Relaxed point defects in Ag2ZnSnSe3S (Cm)

Each is one defect in a periodic cell, named by the atoms that it adds and removes. Nearby atoms may have rearranged, and its site needn't be the most stable one. Unless it was free, the lattice is the bulk crystal's, which may come from another functional.

One S vacancy (Ag12S5Se18Sn6Zn6, charge -2), relaxed in r2SCAN+rVV10:
47
Lattice="3.9565 8.0637 -6.2461 3.9867 8.0637 6.2288 7.9432 -8.0637 -0.0173" pbc="T T T"
S 8.015 4.17 -4.567
Sn 10.228 -0.005 -3.784
Zn 9.975 4.016 -3.179
Sn 6.041 4.071 -3.128
Zn 6.124 8.053 -2.825
Se 9.936 -1.959 -1.977
Se 9.929 1.938 -1.972
Se 1.929 2.136 -1.855
Se 10.089 6.069 -1.926
Se 10.113 10.035 -1.925
Se 5.987 -1.954 -1.588
Se 6.02 1.97 -1.634
Se 14.105 6.059 -1.639
Se 6.01 6.053 -1.484
Se 6.044 10.067 -1.499
Ag 11.679 2.195 -0.079
Ag 11.955 6.015 -0.071
Ag 3.869 -1.976 0.038
Ag 8.183 -1.979 0.011
Ag 8.213 1.794 0.015
Ag 3.908 1.924 -0.021
Ag 3.705 5.806 -0.004
Ag 8.324 6.21 -0.027
Ag 8.352 10.046 -0.012
Ag 11.897 10.309 0.015
Ag 8.052 -6.641 0.386
Ag 8.094 14.689 0.366
Se 2.349 0.014 1.108
Se 11.896 -0.01 1.443
Se 8.026 -4.194 1.503
Se 8.044 4.022 1.506
Se 11.761 8.112 1.479
Se 8.032 12.25 1.478
S 8.257 -0.081 1.643
S 4.057 3.88 1.599
S 11.934 4.074 1.589
S 8.085 8.119 1.622
Sn 5.861 -0.018 2.499
Zn 13.903 4.096 2.896
Sn 6.029 8.086 2.947
Zn 6.013 3.963 2.963
Zn 10.017 -0.014 3.109
Sn 2.12 3.986 3.099
Sn 10.026 4.01 3.134
Zn 9.954 8.046 3.073
Se 5.927 5.97 4.368
Se 10.1 1.943 4.669

One Se vacancy (Ag12S6Se17Sn6Zn6, charge +2), relaxed in r2SCAN+rVV10:
47
Lattice="3.9565 8.0637 -6.2461 3.9867 8.0637 6.2288 7.9432 -8.0637 -0.0173" pbc="T T T"
S 7.955 3.948 -4.733
S 3.981 7.926 -4.576
Zn 9.868 4.552 -3.658
Zn 5.915 8.008 -3.315
Sn 5.999 4.046 -3.235
Sn 9.978 0.25 -3.01
Se 6.201 1.909 -1.846
Se 9.922 6.032 -1.789
Se 13.955 6.098 -1.788
Se 5.841 9.98 -1.803
Se 10.003 -2.046 -1.722
Se 5.986 -1.947 -1.708
Se 2.042 2.135 -1.72
Se 6.004 6.105 -1.748
Se 9.992 10.228 -1.699
Ag 4.189 2.145 -0.16
Ag 11.973 5.789 -0.13
Ag 7.891 9.928 -0.117
Ag 8.052 -6.423 -0.024
Ag 8.042 -1.983 -0.025
Ag 4.025 5.801 -0.009
Ag 7.955 6.3 -0.013
Ag 12.008 9.965 0.048
Ag 7.991 14.196 -0.023
Ag 4.033 -2.103 0.05
Ag 7.592 1.924 0.279
Ag 12.381 2.151 0.277
Se 7.909 -4.171 1.418
Se 3.97 0.079 1.492
Se 7.918 4.143 1.505
Se 11.996 7.855 1.504
Se 3.974 7.988 1.49
Se 7.901 12.062 1.487
S 8.028 -0.071 1.608
S 4.05 3.948 1.626
S 8.042 8.142 1.626
S 11.968 4.105 1.66
Zn 10.006 7.969 2.905
Zn 9.941 0.01 2.967
Sn 6.021 0.113 3.039
Sn 2.018 4.025 2.995
Zn 5.937 4.092 3.008
Zn 13.898 4.114 3.007
Sn 6.036 8.092 3.043
Sn 9.951 4.022 3.079
Se 9.993 1.915 4.507
Se 6.026 6.022 4.529

One Se vacancy (Ag12S6Se17Sn6Zn6, charge -2), relaxed in r2SCAN+rVV10:
47
Lattice="3.9565 8.0637 -6.2461 3.9867 8.0637 6.2288 7.9432 -8.0637 -0.0173" pbc="T T T"
S 7.985 4.033 -4.774
S 4.051 7.996 -4.597
Zn 9.922 3.765 -3.56
Zn 5.969 8.081 -3.305
Zn 9.92 -3.855 -3.168
Sn 9.927 0.444 -3.186
Sn 6.077 4.039 -3.217
Sn 10.08 7.798 -2.898
Se 10.038 -1.858 -1.783
Se 6.246 1.932 -1.763
Se 13.721 6.145 -1.781
Se 2.203 2.156 -1.748
Se 6.237 6.128 -1.724
Se 5.754 10.036 -1.717
Se 9.871 10.198 -1.738
Se 5.971 -1.839 -1.645
Se 9.902 3.924 -1.23
Ag 11.323 6.033 -0.498
Ag 8.449 6.05 -0.175
Ag 8.193 -6.314 -0.056
Ag 4.116 5.955 -0.122
Ag 7.869 9.967 -0.079
Ag 11.875 10.052 -0.052
Ag 7.818 14.249 -0.077
Ag 3.921 -1.938 0.029
Ag 8.087 -1.668 -0.036
Ag 8.37 2.062 -0.02
Ag 4.245 2.162 0.001
Ag 11.605 2.271 -0.012
Se 7.959 -4.002 1.337
Se 11.904 0.075 1.445
Se 11.86 7.857 1.358
S 8.039 8.036 1.533
Se 4.072 0.111 1.642
S 8.023 0.193 1.618
S 4.016 4.117 1.639
Se 7.951 12.116 1.552
Se 7.918 4.136 1.721
S 11.992 4.158 1.749
Zn 9.907 0.074 2.932
Zn 9.977 8.054 2.883
Sn 9.926 -4.024 3.003
Sn 6.051 8.146 2.972
Zn 5.89 4.067 3.08
Sn 10.029 4.087 3.17
Se 5.912 6.095 4.499
Se 10.039 1.941 4.585

One Se vacancy (Ag12S6Se17Sn6Zn6, charge +1, atomic moments summing to 0.8 μB), relaxed in r2SCAN+rVV10:
47
Lattice="3.9565 8.0637 -6.2461 3.9867 8.0637 6.2288 7.9432 -8.0637 -0.0173" pbc="T T T"
S 7.968 3.944 -4.725
S 3.957 7.938 -4.568
Zn 9.886 4.532 -3.654
Zn 5.89 7.994 -3.334
Sn 6.007 4.044 -3.233
Sn 9.975 0.354 -2.965
Se 6.215 1.907 -1.849
Se 9.926 6.01 -1.783
Se 6.006 6.104 -1.751
Se 13.96 6.099 -1.792
Se 5.819 9.974 -1.815
Se 10.001 -2.012 -1.746
Se 5.973 -1.938 -1.717
Se 2.05 2.124 -1.716
Se 9.979 10.211 -1.706
Ag 4.208 2.146 -0.17
Ag 8.041 -1.97 -0.055
Ag 11.977 5.809 -0.126
Ag 7.865 9.928 -0.14
Ag 8.042 -6.432 -0.039
Ag 4.007 5.774 -0.037
Ag 7.96 6.319 -0.021
Ag 11.994 9.964 0.03
Ag 7.989 14.191 -0.012
Ag 4.029 -2.106 0.053
Ag 7.576 1.929 0.301
Ag 12.401 2.132 0.301
Se 7.92 -4.161 1.412
Se 3.967 0.075 1.499
Se 7.935 4.151 1.509
Se 12.001 7.875 1.516
Se 3.978 7.962 1.499
Se 7.913 12.045 1.503
S 8.016 -0.083 1.617
S 4.056 3.942 1.632
S 8.028 8.149 1.635
S 11.986 4.102 1.668
Zn 10.007 7.977 2.882
Zn 9.941 0.01 2.961
Sn 6.012 0.09 3.041
Sn 2.023 4.027 2.995
Zn 5.947 4.083 3.004
Zn 13.91 4.127 3.03
Sn 9.97 4.026 3.074
Sn 6.032 8.083 3.055
Se 9.989 1.917 4.501
Se 6.022 6.006 4.532

One Ag vacancy (Ag11S6Se18Sn6Zn6, charge -1), relaxed in r2SCAN+rVV10:
47
Lattice="3.9565 8.0637 -6.2461 3.9867 8.0637 6.2288 7.9432 -8.0637 -0.0173" pbc="T T T"
S 11.95 0.183 -4.69
S 8.029 4.013 -4.636
Zn 9.993 4.005 -3.32
Zn 5.86 8.096 -3.292
Sn 10.031 -0.009 -3.229
Sn 6.027 4.038 -3.228
Se 9.981 5.958 -1.782
Se 6.006 6.138 -1.768
Se 13.962 6.141 -1.772
Se 9.94 -2.102 -1.745
Se 6.03 -1.949 -1.735
Se 5.961 1.967 -1.729
Se 1.804 2.065 -1.658
Se 9.953 2.081 -1.743
Se 6.019 10.025 -1.728
Se 10.018 10.137 -1.744
Ag 3.881 2.189 -0.104
Ag 12.116 10.209 -0.121
Ag 4.031 -2.145 -0.021
Ag 7.981 1.871 -0.018
Ag 11.967 2.16 -0.025
Ag 4.024 5.865 -0.032
Ag 11.985 5.945 -0.035
Ag 8.012 6.205 -0.031
Ag 8.027 9.941 -0.017
Ag 7.996 14.354 0.043
Ag 7.991 -2.031 0.092
Se 7.968 -4.27 1.421
Se 3.942 0.036 1.497
Se 7.945 4.041 1.511
Se 3.963 8.039 1.494
Se 11.924 8.103 1.506
Se 7.937 12.119 1.501
S 8.029 -0.019 1.621
S 4.045 4.003 1.645
S 12.002 4.06 1.608
S 8.028 8.069 1.649
Sn 6.01 -0.003 3.008
Zn 9.935 0.084 3.01
Sn 2.004 4.041 3.019
Zn 5.959 4.031 2.993
Sn 10.009 3.996 3.045
Zn 9.955 8.065 2.992
Zn 5.968 12.02 3.023
Sn 6.007 8.106 3.054
Se 5.992 5.986 4.501
Se 10.214 1.974 4.556

One Sn vacancy (Ag12S6Se18Sn5Zn6, charge -4), relaxed in r2SCAN+rVV10:
47
Lattice="3.9565 8.0637 -6.2461 3.9867 8.0637 6.2288 7.9432 -8.0637 -0.0173" pbc="T T T"
S 7.989 4.054 -4.603
S 3.966 8.068 -4.501
Zn 5.826 8.067 -3.304
Zn 9.914 -3.842 -3.151
Sn 5.995 4.043 -3.185
Zn 9.887 3.841 -3.143
Se 9.991 -1.826 -1.98
Se 9.992 1.815 -1.993
Se 1.996 2.118 -1.787
Se 10.013 5.942 -1.784
Se 10.01 10.155 -1.755
Se 6.019 -1.946 -1.707
Se 6.007 1.956 -1.71
Se 5.963 6.121 -1.695
Se 13.941 6.118 -1.709
Se 5.956 10.02 -1.692
Ag 8.279 -1.926 -0.104
Ag 8.269 1.91 -0.133
Ag 11.632 2.299 -0.129
Ag 3.711 5.804 -0.104
Ag 8.03 6.177 -0.06
Ag 4.028 -2.139 -0.016
Ag 3.986 2.158 -0.038
Ag 8.002 9.945 -0.034
Ag 8.065 14.397 0.05
Ag 8.101 -6.31 0.063
Ag 11.892 6.108 0.098
Ag 11.915 10.015 0.119
Se 11.886 0.009 1.43
Se 7.906 -4.005 1.509
Se 7.943 4.017 1.504
Se 7.936 12.094 1.508
Se 3.977 0.023 1.556
S 8.059 0.013 1.587
S 11.999 4.023 1.629
S 8.019 8.047 1.638
S 4.025 4.035 1.656
Se 12.056 8.057 1.716
Zn 10.035 8.068 2.884
Sn 6.074 -0.019 3.02
Zn 9.952 0.007 2.995
Zn 5.961 4.021 2.974
Sn 5.981 8.076 3
Sn 1.998 4.03 3.065
Sn 10.018 4.034 3.051
Se 6 5.965 4.473
Se 9.982 1.958 4.55

One Sn vacancy (Ag12S6Se18Sn5Zn6, charge -3, atomic moments summing to 0.7 μB), loosely relaxed in r2SCAN+rVV10:
47
Lattice="3.9565 8.0637 -6.2461 3.9867 8.0637 6.2288 7.9432 -8.0637 -0.0173" pbc="T T T"
S 8 4.044 -4.606
S 11.884 0.001 -4.475
Zn 5.826 8.062 -3.282
Zn 9.917 -3.846 -3.166
Zn 9.906 3.857 -3.154
Sn 6.003 4.043 -3.185
Se 9.976 -1.801 -2.014
Se 9.981 1.793 -2.028
Se 2.001 2.125 -1.775
Se 10.012 5.946 -1.77
Se 10.003 10.151 -1.756
Se 6.05 -1.941 -1.701
Se 6.049 1.957 -1.7
Se 5.932 6.111 -1.681
Se 13.942 6.108 -1.719
Se 5.914 10.014 -1.674
Ag 8.311 -1.969 -0.096
Ag 8.299 1.91 -0.122
Ag 11.564 2.315 -0.124
Ag 3.672 5.806 -0.11
Ag 8.014 6.189 -0.062
Ag 4.049 -2.148 -0.019
Ag 4.006 2.148 -0.042
Ag 7.992 9.956 -0.04
Ag 8.08 -6.354 0.065
Ag 11.914 6.131 0.101
Ag 11.919 10.026 0.114
Ag 8.043 14.414 0.065
Se 11.887 0.015 1.427
Se 7.919 -4.048 1.492
Se 7.95 4.026 1.507
Se 7.942 12.113 1.499
Se 3.961 0.012 1.557
S 8.053 -0.005 1.58
S 4.03 4.037 1.646
S 11.999 4.045 1.61
S 8.027 8.063 1.639
Se 12.077 8.072 1.732
Zn 10.041 8.072 2.891
Sn 6.064 -0.022 3.013
Zn 9.948 0 2.987
Zn 5.963 4.031 2.979
Sn 5.987 8.086 2.997
Sn 2.011 4.015 3.064
Sn 10.021 4.038 3.051
Se 9.985 1.954 4.542
Se 6 5.983 4.484

One interstitial S atom (Ag12S7Se18Sn6Zn6, charge -2), loosely relaxed in r2SCAN+rVV10:
49
Lattice="3.9565 8.0637 -6.2461 3.9867 8.0637 6.2288 7.9432 -8.0637 -0.0173" pbc="T T T"
S 8.073 4.051 -4.788
S 4.104 8.114 -4.72
Sn 10.019 0.083 -3.379
Sn 6.091 3.897 -3.355
Zn 9.903 4.154 -3.363
Zn 5.889 7.988 -3.21
Sn 9.858 8.065 -3.114
Se 10.018 -2.022 -1.992
Se 9.83 2.184 -1.944
Se 6.228 1.867 -1.78
Se 5.973 5.943 -1.845
Se 9.83 5.96 -1.672
Se 14.01 6.078 -1.697
Se 9.913 10.133 -1.661
Se 6.268 -2.043 -1.645
Se 5.987 9.918 -1.646
Se 2.278 2.479 -1.463
Ag 11.776 2.52 -0.28
Ag 3.876 5.363 -0.217
Ag 8.128 -6.062 -0.072
Ag 11.941 5.673 -0.106
Ag 11.992 10.132 -0.052
Ag 4.241 -1.96 -0.024
Ag 8.361 -1.867 0.039
Ag 4.387 2.218 0.013
Ag 7.801 6.48 0.038
Ag 8.147 14.169 0.015
Ag 8.111 1.872 0.138
Ag 8.013 9.553 0.118
S 5.147 7.698 0.732
Se 10.89 0.059 0.827
Se 11.914 7.941 1.384
Se 7.979 11.937 1.391
Se 8.003 4.095 1.529
Se 8.024 -3.969 1.575
Se 3.908 0.079 1.554
S 7.862 -0.043 1.738
S 12.052 3.914 1.682
S 4.168 4.026 1.803
S 8.028 7.971 2.01
Zn 9.907 -0.077 3.011
Zn 10.044 7.926 3.022
Zn 6.091 12.05 2.951
Sn 2.128 3.948 3.134
Sn 10.035 3.982 3.073
Zn 6.094 4.079 3.126
Sn 5.663 8.175 3.242
Se 10.051 1.882 4.516
Se 6.187 5.887 4.644

One interstitial S atom (Ag12S7Se18Sn6Zn6, charge -1, atomic moments summing to 0.7 μB), relaxed in r2SCAN+rVV10:
49
Lattice="3.9565 8.0637 -6.2461 3.9867 8.0637 6.2288 7.9432 -8.0637 -0.0173" pbc="T T T"
S 8.024 4.055 -4.732
S 4.121 8.08 -4.659
Zn 9.895 4.106 -3.364
Sn 10.073 0.004 -3.27
Sn 6.049 3.93 -3.272
Zn 5.941 8.012 -3.219
Zn 6.272 -0.087 -3.13
Se 9.973 -2.127 -1.873
Se 9.797 2.152 -1.917
Se 5.95 6.019 -1.789
Se 6.157 1.893 -1.685
Se 2.061 2.219 -1.674
Se 9.89 5.964 -1.746
Se 13.997 6.076 -1.698
Se 5.97 9.924 -1.655
Se 9.992 10.164 -1.703
Se 6.152 -2.031 -1.636
Ag 11.764 2.53 -0.301
Ag 4.13 2.247 -0.084
Ag 3.896 5.525 -0.11
Ag 11.933 5.724 -0.105
Ag 7.881 6.409 -0.055
Ag 8.023 -6.127 -0.016
Ag 4.095 -2.043 -0.024
Ag 8.201 -1.878 0.043
Ag 8.033 9.691 -0.008
Ag 12.006 10.14 0.014
Ag 8.055 14.175 0.067
Ag 8.111 1.893 0.151
Se 10.995 0.137 0.969
S 5.247 7.731 0.965
Se 12.034 7.939 1.422
Se 7.956 11.951 1.422
Se 8.007 -4.018 1.544
Se 3.91 0.08 1.506
Se 7.986 4.13 1.503
S 7.892 -0.037 1.698
S 4.118 3.975 1.746
S 12.003 3.963 1.655
S 8.387 8.002 1.792
Zn 6.032 12.065 2.907
Zn 6.062 4.047 3.042
Zn 9.819 -0.083 3.056
Sn 5.91 0.024 3.081
Sn 2.097 3.954 3.119
Sn 10.01 3.991 3.066
Sn 6.313 8.076 3.151
Se 10.004 1.888 4.513
Se 6.05 5.917 4.588

One interstitial Se atom (Ag12S6Se19Sn6Zn6, charge -2), relaxed in r2SCAN+rVV10:
49
Lattice="3.9565 8.0637 -6.2461 3.9867 8.0637 6.2288 7.9432 -8.0637 -0.0173" pbc="T T T"
S 4.194 8.253 -4.458
S 7.838 4.23 -4.419
Sn 10.064 0.118 -3.177
Sn 5.841 4.077 -3.085
Zn 9.856 4.102 -3.138
Zn 6.047 8.083 -3.059
Sn 13.704 4.082 -2.893
Se 6.004 -1.871 -1.9
Se 2.018 2.096 -1.819
Se 9.833 -1.97 -1.723
Se 5.842 1.947 -1.677
Se 10.129 6.06 -1.703
Se 9.954 2.17 -1.629
Se 5.816 6.106 -1.573
Se 10.21 10.227 -1.618
Se 14.126 6.471 -1.537
Se 6.194 9.85 -1.469
Ag 7.889 -6.871 -0.481
Ag 8.015 6.228 -0.179
Ag 7.897 1.871 -0.018
Ag 12.035 2.041 -0.004
Ag 8.275 14.475 0.022
Ag 4.221 -2.013 0.089
Ag 7.661 -1.924 0.128
Ag 3.902 2.429 0.114
Ag 3.762 5.467 0.103
Ag 12.127 6.12 0.093
Ag 8.245 10.137 0.093
Ag 12.277 10.537 0.06
Se 9.239 -4.114 0.682
Se 6.816 -4.411 0.932
Se 7.941 4.097 1.42
Se 3.97 7.887 1.402
S 12.05 4.069 1.494
S 8.118 8.075 1.508
Se 11.986 8.318 1.521
Se 7.87 12.282 1.527
S 7.988 -0.024 1.611
Se 4.004 0.115 1.61
S 4.124 3.985 2.084
Zn 9.981 -0.067 2.86
Sn 10.038 4.103 2.878
Sn 6.079 8.081 2.895
Zn 9.958 8.166 2.906
Zn 13.841 4.149 2.993
Sn 6.062 0.113 3.119
Zn 6.14 4.103 3.103
Se 9.912 1.966 4.216
Se 6.236 6.083 4.531

One interstitial Se atom (Ag12S6Se19Sn6Zn6, charge -1, atomic moments summing to 0.7 μB), relaxed in r2SCAN+rVV10:
49
Lattice="3.9565 8.0637 -6.2461 3.9867 8.0637 6.2288 7.9432 -8.0637 -0.0173" pbc="T T T"
S 4.141 8.226 -4.476
S 7.824 4.26 -4.446
Sn 10.02 0.124 -3.168
Sn 5.824 4.082 -3.115
Zn 9.76 4.126 -3.098
Zn 6.021 8.063 -3.114
Sn 6.292 12.091 -2.947
Se 5.996 -1.877 -1.893
Se 2.038 2.122 -1.823
Se 9.811 -1.974 -1.719
Se 5.889 1.947 -1.718
Se 10.091 6.075 -1.689
Se 14.012 6.301 -1.664
Se 9.937 2.18 -1.628
Se 5.838 6.127 -1.602
Se 10.175 10.229 -1.576
Se 6.052 9.907 -1.535
Ag 7.934 -6.786 -0.435
Ag 7.994 6.236 -0.14
Ag 7.896 1.897 -0.005
Ag 3.782 5.482 0.014
Ag 8.123 10.101 0.046
Ag 8.113 14.49 0.001
Ag 4.215 -1.986 0.067
Ag 7.637 -1.934 0.145
Ag 11.949 2.039 0.068
Ag 3.935 2.357 0.053
Ag 12.08 6.102 0.095
Ag 12.269 10.552 0.085
Se 9.254 -4.06 0.904
Se 6.831 -4.402 1.024
Se 8.027 4.1 1.443
Se 3.959 7.87 1.407
S 12.064 4.067 1.515
S 8.072 8.094 1.527
Se 11.976 8.298 1.489
Se 7.855 12.272 1.493
S 7.956 -0.007 1.6
Se 3.996 0.132 1.613
S 4.411 3.989 1.921
Zn 9.943 -0.06 2.831
Sn 10.086 4.064 2.932
Sn 6.05 8.083 2.925
Zn 9.949 8.149 2.891
Zn 13.858 4.162 2.987
Sn 6.054 0.13 3.13
Zn 6.316 4.116 3.174
Se 9.909 1.907 4.277
Se 6.174 6.107 4.582

One interstitial Zn atom (Ag12S6Se18Sn6Zn7, charge +2), relaxed in r2SCAN+rVV10:
49
Lattice="3.9565 8.0637 -6.2461 3.9867 8.0637 6.2288 7.9432 -8.0637 -0.0173" pbc="T T T"
S 7.986 4.061 -4.665
S 4.048 8.198 -4.565
Zn 9.828 3.912 -3.311
Sn 9.961 0.01 -3.234
Sn 6.01 3.994 -3.211
Zn 5.952 7.997 -3.244
Se 14.048 6.019 -1.871
Se 5.979 -1.971 -1.754
Se 6.031 1.884 -1.789
Se 2.107 2.142 -1.765
Se 9.914 6.039 -1.833
Se 10.007 -2.048 -1.741
Se 9.996 2.088 -1.746
Se 6.079 6.074 -1.745
Se 6.087 9.905 -1.697
Se 9.955 10.278 -1.707
Ag 8.054 -6.379 -0.218
Ag 3.943 -2.211 -0.141
Ag 8 -1.682 -0.12
Ag 8.009 1.753 -0.084
Ag 12.024 2.243 -0.093
Ag 12.023 5.872 -0.099
Ag 4.078 5.966 -0.055
Ag 4.103 2.117 -0.04
Ag 11.929 10.189 0.03
Ag 7.902 6.071 0.102
Ag 8.044 9.984 0.074
Ag 8.165 14.365 0.103
Se 3.887 -0.041 1.415
Se 11.921 8.008 1.446
Se 4.021 8.127 1.435
Se 8.032 -4.018 1.522
Se 7.997 3.887 1.478
S 4.18 4.036 1.52
Se 7.944 12.164 1.499
S 12.03 4.048 1.603
S 8.064 8.037 1.588
S 7.977 -0.011 1.784
Zn 6.037 4.079 2.937
Zn 9.958 8.008 2.939
Zn 8.006 -2.04 3.012
Zn 10.145 0.12 2.994
Sn 5.802 0.202 3.043
Sn 2.275 3.809 2.981
Sn 10.04 4.016 3.007
Zn 13.915 4.087 2.961
Sn 6.068 8.127 2.989
Se 5.928 6.027 4.431
Se 9.942 1.964 4.533

One interstitial Zn atom (Ag12S6Se18Sn6Zn7, charge +1, atomic moments summing to 0.7 μB), relaxed in r2SCAN+rVV10:
49
Lattice="3.9565 8.0637 -6.2461 3.9867 8.0637 6.2288 7.9432 -8.0637 -0.0173" pbc="T T T"
S 7.906 4.031 -4.702
S 4.041 8.144 -4.583
Zn 9.749 3.929 -3.357
Sn 9.968 0.018 -3.227
Sn 5.975 3.976 -3.206
Zn 5.925 8.004 -3.224
Se 14.085 6.073 -1.873
Se 5.947 -1.938 -1.754
Se 6.068 1.864 -1.792
Se 9.975 2.112 -1.763
Se 9.871 6.042 -1.84
Se 6.104 6.062 -1.768
Se 10.037 -2.026 -1.714
Se 2.083 2.154 -1.743
Se 9.983 10.29 -1.728
Se 6.036 9.792 -1.607
Ag 12.033 5.861 -0.2
Ag 8.048 -6.295 -0.129
Ag 3.951 -2.158 -0.077
Ag 7.982 -1.82 -0.125
Ag 8.038 1.683 -0.058
Ag 4.119 2.14 -0.081
Ag 11.987 2.326 -0.073
Ag 4.135 6.034 -0.037
Ag 8.053 9.964 0.016
Ag 11.941 10.12 0.021
Ag 7.889 6.072 0.132
Ag 8.15 14.298 0.078
Se 3.871 0.014 1.432
Se 11.93 0.123 1.437
S 4.352 4.066 1.439
Se 11.928 7.964 1.447
Se 7.857 -3.991 1.501
Se 8.064 3.867 1.46
Se 7.914 12.12 1.502
S 12.045 4.119 1.617
S 8.048 8.053 1.599
S 7.977 -0.062 1.794
Sn 2.333 3.729 2.915
Zn 6.106 4.106 2.911
Zn 9.956 8.017 2.924
Zn 10.107 0.13 3.028
Sn 5.813 0.201 3.038
Sn 10.062 4.046 3.023
Zn 13.919 4.109 2.987
Sn 6.042 8.147 2.993
Zn 8.039 -2.109 3.072
Se 5.965 6.04 4.429
Se 9.97 2.001 4.544

One interstitial Sn atom (Ag12S6Se18Sn7Zn6, charge +4), loosely relaxed in r2SCAN+rVV10:
49
Lattice="3.9565 8.0637 -6.2461 3.9867 8.0637 6.2288 7.9432 -8.0637 -0.0173" pbc="T T T"
S 7.94 4.068 -4.66
S 4.06 7.968 -4.604
Zn 9.809 3.984 -3.317
Zn 9.973 -3.892 -3.218
Sn 10.003 -0.004 -3.225
Sn 13.56 3.678 -3.241
Sn 5.976 4.013 -3.227
Zn 5.894 7.917 -3.211
Se 5.828 -1.922 -1.802
Se 6.039 1.923 -1.788
Se 9.898 2.09 -1.791
Se 10.123 5.919 -1.804
Se 13.668 6.008 -1.845
Se 9.914 -2.024 -1.679
Se 6.064 6.04 -1.69
Se 9.992 10.11 -1.673
Se 2.062 2.265 -1.625
Se 5.961 9.834 -1.637
Ag 11.868 2.373 -0.163
Ag 7.817 -1.897 -0.149
Ag 4.032 5.883 -0.087
Ag 8.154 6.207 -0.146
Ag 8.022 14.235 -0.132
Ag 8.05 -6.327 0.002
Ag 7.982 1.85 -0.022
Ag 4.148 2.188 -0.05
Ag 7.985 10.043 0.001
Ag 11.979 10.23 0.019
Ag 4.223 -1.975 0.221
Ag 11.76 5.77 0.211
Se 7.767 -4.079 1.342
Se 8.021 4.049 1.383
Se 11.99 8.035 1.431
S 7.916 -0.056 1.532
S 8.218 8.081 1.485
Se 7.901 12.164 1.483
Se 3.912 0.182 1.583
Se 4.089 8.151 1.629
S 12.023 3.874 1.727
S 3.946 4.014 1.812
Zn 6.262 3.725 2.929
Zn 10.076 8.083 2.921
Zn 9.605 0.266 2.967
Sn 9.972 4.003 3.049
Sn 6.422 8.428 3.01
Sn 5.993 -0.012 3.056
Sn 4.014 6.09 3.155
Se 6.267 6.098 4.401
Se 9.999 1.949 4.573

One interstitial Sn atom (Ag12S6Se18Sn7Zn6, charge +2), relaxed in r2SCAN+rVV10:
49
Lattice="3.9565 8.0637 -6.2461 3.9867 8.0637 6.2288 7.9432 -8.0637 -0.0173" pbc="T T T"
S 8.076 4.116 -4.645
S 4.056 8.04 -4.599
Sn 9.972 0.085 -3.293
Sn 6.077 4.049 -3.289
Zn 9.907 4.043 -3.222
Zn 5.927 8.015 -3.239
Sn 5.945 11.946 -3.036
Se 9.65 -2.067 -1.888
Se 6.015 -1.886 -1.764
Se 5.97 1.986 -1.771
Se 13.827 6.121 -1.791
Se 2.129 2.147 -1.713
Se 9.893 2.091 -1.732
Se 10.011 6.005 -1.749
Se 6.019 6.084 -1.711
Se 9.828 10.225 -1.727
Se 6.081 9.875 -1.624
Ag 3.888 4.798 -1.03
Ag 11.944 2.288 -0.195
Ag 8.104 -6.302 -0.086
Ag 8.051 6.156 -0.061
Ag 11.82 10.401 -0.109
Ag 7.884 14.365 -0.143
Ag 4.101 -2.059 -0.015
Ag 7.912 1.948 -0.022
Ag 4.107 2.246 0.102
Ag 11.925 5.995 0.087
Ag 8.022 9.953 0.203
Ag 7.611 -1.93 0.276
Sn 10.472 -1.794 0.957
Se 11.917 8.218 1.421
Se 3.941 0.056 1.525
Se 7.961 4.059 1.528
Se 7.966 12.216 1.452
Se 7.944 -4.197 1.554
S 11.986 4.026 1.571
S 8.08 7.98 1.639
S 7.979 0.134 1.693
Se 11.982 0.315 1.661
S 4.043 4.143 1.73
Zn 5.975 12.033 2.867
Zn 6.063 4.095 3.041
Sn 10.023 4.07 3.03
Zn 10 8.108 2.954
Sn 5.961 0.059 3.097
Sn 6.17 8.06 3.125
Zn 9.862 0.201 3.153
Se 9.979 2.079 4.634
Se 6.019 5.998 4.577

One interstitial Sn atom (Ag12S6Se18Sn7Zn6, charge +3, atomic moments summing to 0.7 μB), relaxed in r2SCAN+rVV10:
49
Lattice="3.9565 8.0637 -6.2461 3.9867 8.0637 6.2288 7.9432 -8.0637 -0.0173" pbc="T T T"
S 7.938 4.039 -4.644
S 4.064 7.958 -4.604
Sn 13.618 3.719 -3.251
Zn 9.821 3.984 -3.308
Zn 9.964 -3.899 -3.193
Sn 10.007 -0.012 -3.225
Sn 5.967 4.015 -3.216
Zn 5.896 7.919 -3.2
Se 5.894 -1.924 -1.789
Se 6.058 1.913 -1.793
Se 9.887 2.08 -1.788
Se 10.074 5.913 -1.782
Se 13.625 6.013 -1.818
Se 9.919 -2.019 -1.67
Se 6.034 6.038 -1.671
Se 5.967 9.849 -1.654
Se 9.983 10.121 -1.69
Se 2.085 2.261 -1.623
Ag 11.869 2.441 -0.199
Ag 8.042 14.246 -0.175
Ag 7.85 -1.918 -0.089
Ag 4.161 2.12 -0.059
Ag 8.115 6.22 -0.108
Ag 8.048 -6.365 -0.037
Ag 7.982 1.867 0.007
Ag 4.012 5.921 -0.028
Ag 7.984 10.086 -0.002
Ag 11.972 10.23 -0.007
Ag 4.244 -2.029 0.211
Ag 11.778 5.773 0.204
Se 7.774 -4.122 1.354
Se 8.002 4.056 1.418
Se 11.998 8.04 1.428
Se 11.947 0.182 1.515
S 8.231 8.112 1.479
Se 7.892 12.194 1.495
S 7.907 -0.047 1.55
Se 3.915 0.12 1.589
S 3.964 3.94 1.734
S 12.022 3.891 1.74
Zn 9.681 0.217 2.921
Zn 10.072 8.072 2.911
Zn 6.197 3.815 2.967
Sn 6.367 8.406 2.983
Sn 5.988 -0.022 3.071
Sn 9.975 4.004 3.06
Sn 4.021 6.103 3.11
Se 6.325 6.084 4.44
Se 9.983 1.931 4.553
